Relaxed structures from a DFT study of CH3C(C)NH2 adsorbed on Co(0001)

They can include metastable forms and reference structures, such as a clean host or a free molecule. Learned potentials proposed many of the starting structures, and made any amorphous part.

A slab (C3Co64H5N, net moment 102.4 μB), relaxed in rev-vdW-DF2 with the first 32 atoms held:
73
Lattice="9.913 0 0 -4.9565 8.5849 0 0 0 22.5" pbc="T T F"
Co 0 1.431 6
Co 2.478 1.431 6
Co 4.957 1.431 6
Co 7.435 1.431 6
Co -1.239 3.577 6
Co 1.239 3.577 6
Co 3.717 3.577 6
Co 6.196 3.577 6
Co -2.478 5.723 6
Co 0 5.723 6
Co 2.478 5.723 6
Co 4.957 5.723 6
Co -3.717 7.87 6
Co -1.239 7.87 6
Co 1.239 7.87 6
Co 3.717 7.87 6
Co 1.239 0.715 8.001
Co 3.717 0.715 8.001
Co 6.196 0.715 8.001
Co 8.674 0.715 8.001
Co 0 2.862 8.001
Co 2.478 2.862 8.001
Co 4.957 2.862 8.001
Co 7.435 2.862 8.001
Co -1.239 5.008 8.001
Co 1.239 5.008 8.001
Co 3.717 5.008 8.001
Co 6.196 5.008 8.001
Co -2.478 7.154 8.001
Co 0 7.154 8.001
Co 2.478 7.154 8.001
Co 4.957 7.154 8.001
Co -0.001 1.429 10.03
Co 2.487 1.431 10.039
Co 4.968 1.437 10.047
Co 7.43 1.409 10.012
Co -1.234 3.595 10.049
Co 1.25 3.574 10.036
Co 3.734 3.573 10.048
Co 6.196 3.577 10.027
Co 2.478 5.72 10.037
Co 4.96 5.721 10.025
Co -3.716 7.868 10.03
Co -1.23 7.873 10.034
Co 1.24 7.859 10.04
Co 3.72 7.865 10.037
Co -2.46 5.713 10.061
Co -0.009 5.71 10.054
Co 1.243 0.725 11.976
Co 3.729 0.728 11.983
Co 6.2 0.684 11.982
Co 8.68 0.711 11.976
Co 0.011 2.848 11.963
Co 7.478 2.795 11.968
Co 2.497 2.862 11.985
Co 1.245 4.997 11.981
Co 3.699 5.018 11.97
Co 6.189 5.083 12.001
Co -2.479 7.199 11.955
Co -0.002 7.159 11.975
Co 2.481 7.151 11.981
Co 4.953 7.169 11.968
Co 4.948 2.85 12.085
Co -1.23 5.014 12.113
C 6.283 3.571 13.173
C 6.642 4.657 13.998
N -1.816 4.883 14.108
H -1.337 4.095 14.562
H -1.61 5.738 14.636
H 4.744 5.032 14.931
C 5.81 5.218 15.119
H 5.954 6.306 15.217
H 6.088 4.745 16.079

A slab (C3Co64H5N, net moment 102.6 μB), relaxed in rev-vdW-DF2 with the first 32 atoms held:
73
Lattice="9.913 0 0 -4.9565 8.5849 0 0 0 22.5" pbc="T T F"
Co 0 1.431 6
Co 2.478 1.431 6
Co 4.957 1.431 6
Co 7.435 1.431 6
Co -1.239 3.577 6
Co 1.239 3.577 6
Co 3.717 3.577 6
Co 6.196 3.577 6
Co -2.478 5.723 6
Co 0 5.723 6
Co 2.478 5.723 6
Co 4.957 5.723 6
Co -3.717 7.87 6
Co -1.239 7.87 6
Co 1.239 7.87 6
Co 3.717 7.87 6
Co 1.239 0.715 8.001
Co 3.717 0.715 8.001
Co 6.196 0.715 8.001
Co 8.674 0.715 8.001
Co 0 2.862 8.001
Co 2.478 2.862 8.001
Co 4.957 2.862 8.001
Co 7.435 2.862 8.001
Co -1.239 5.008 8.001
Co 1.239 5.008 8.001
Co 3.717 5.008 8.001
Co 6.196 5.008 8.001
Co -2.478 7.154 8.001
Co 0 7.154 8.001
Co 2.478 7.154 8.001
Co 4.957 7.154 8.001
Co 0.011 1.414 10.037
Co 4.963 1.429 10.029
Co 7.441 1.43 10.031
Co -1.246 3.588 10
Co 3.723 3.576 10.018
Co 6.201 3.577 10.037
Co -2.471 5.731 10.04
Co 4.968 5.729 10.033
Co -3.709 7.872 10.035
Co -1.233 7.861 10.035
Co 1.244 7.866 10.037
Co 3.721 7.859 10.03
Co 2.475 1.427 10.057
Co 1.242 3.587 10.065
Co 0.022 5.71 10.055
Co 2.468 5.708 10.052
Co 3.76 5.024 11.947
Co 3.739 0.696 11.975
Co 6.198 0.713 11.974
Co 8.655 0.691 11.976
Co -0.063 2.815 11.976
Co 2.563 2.885 12.02
Co 4.98 2.858 11.967
Co 7.439 2.858 11.975
Co -1.246 4.996 11.959
Co 6.209 5.012 11.983
Co -2.475 7.168 11.986
Co 0.002 7.152 11.977
Co 2.483 7.153 11.968
Co 4.968 7.17 11.98
Co 1.241 0.731 12.101
Co 1.244 5.02 12.119
C 1.197 2.233 13.222
C 1.955 3.096 14.03
N 1.419 4.467 14.118
H 0.489 4.488 14.557
H 2.046 5.083 14.645
H 3.257 1.668 14.964
C 2.874 2.68 15.146
H 3.735 3.362 15.229
H 2.334 2.687 16.111
